Relaxed surfaces of Sc8N5 (R-3m)

Miller indices refer to the conventional cell with roughly a = 3.2 Å, c = 63.6 Å. A slab's termination, or an adsorbate's site, needn't be the most stable one. Unless it was free, the lattice is the bulk crystal's, which may come from another functional.

A (0001) slab with OH added as an adsorbate (HN15OSc24), relaxed in RPBE with the first 30 atoms held:
41
Lattice="0 5.626 0 -4.8723 2.813 0 0 0 33.3178" pbc="T T F"
Sc -1.624 0.938 6.173
Sc -3.248 3.751 6.173
Sc 0 3.751 6.173
N -3.248 1.875 7.451
N 0 1.875 7.451
N -1.624 4.688 7.451
Sc 0 0 8.643
Sc -1.624 2.813 8.643
Sc -3.248 5.626 8.643
Sc -3.248 1.875 11.59
Sc 0 1.875 11.59
Sc -1.624 4.688 11.59
N 0 0 12.819
N -1.624 2.813 12.819
N -3.248 5.626 12.819
Sc -1.624 0.938 14.045
Sc -3.248 3.751 14.045
Sc 0 3.751 14.045
Sc 0 0 17.016
Sc -1.624 2.813 17.016
Sc -3.248 5.626 17.016
N -1.624 0.938 18.127
N -3.248 3.751 18.127
N 0 3.751 18.127
Sc -3.248 1.875 19.558
Sc 0 1.875 19.558
Sc -1.624 4.688 19.558
N 0 0 20.817
N -1.624 2.813 20.817
N -3.248 5.626 20.817
Sc -1.624 0.938 22.088
Sc -3.248 3.751 22.075
Sc 0 3.751 22.088
N -3.248 1.894 23.504
N -4.856 4.679 23.504
N -1.641 4.679 23.504
Sc -4.831 2.837 24.63
Sc -1.666 2.837 24.63
Sc -3.248 5.578 24.63
O -3.248 3.751 25.893
H -3.248 3.751 26.86

A (0001) slab with OH added as an adsorbate (HN15OSc24), relaxed in RPBE with the first 30 atoms held:
41
Lattice="0 5.626 0 -4.8723 2.813 0 0 0 33.3178" pbc="T T F"
Sc 0 0 6.196
Sc -1.624 2.813 6.196
Sc -3.248 5.626 6.196
N -3.248 1.875 7.309
N 0 1.875 7.309
N -1.624 4.688 7.309
Sc -1.624 0.938 8.735
Sc -3.248 3.751 8.735
Sc 0 3.751 8.735
N 0 0 10.001
N -1.624 2.813 10.001
N -3.248 5.626 10.001
Sc -3.248 1.875 11.26
Sc 0 1.875 11.26
Sc -1.624 4.688 11.26
N -1.624 0.938 12.691
N -3.248 3.751 12.691
N 0 3.751 12.691
Sc 0 0 13.802
Sc -1.624 2.813 13.802
Sc -3.248 5.626 13.802
Sc -1.624 0.938 16.773
Sc -3.248 3.751 16.773
Sc 0 3.751 16.773
N 0 0 17.999
N -1.624 2.813 17.999
N -3.248 5.626 17.999
Sc -3.248 1.875 19.227
Sc 0 1.875 19.227
Sc -1.624 4.688 19.227
Sc 0 0 22.138
Sc -1.624 2.813 22.196
Sc -3.248 5.626 22.196
N 0 1.847 23.385
N -3.273 1.89 23.386
N -1.599 4.703 23.385
Sc -1.571 0.908 24.638
Sc -3.301 3.721 24.638
Sc 0 3.812 24.638
O 0 0 25.901
H 0 0 26.87
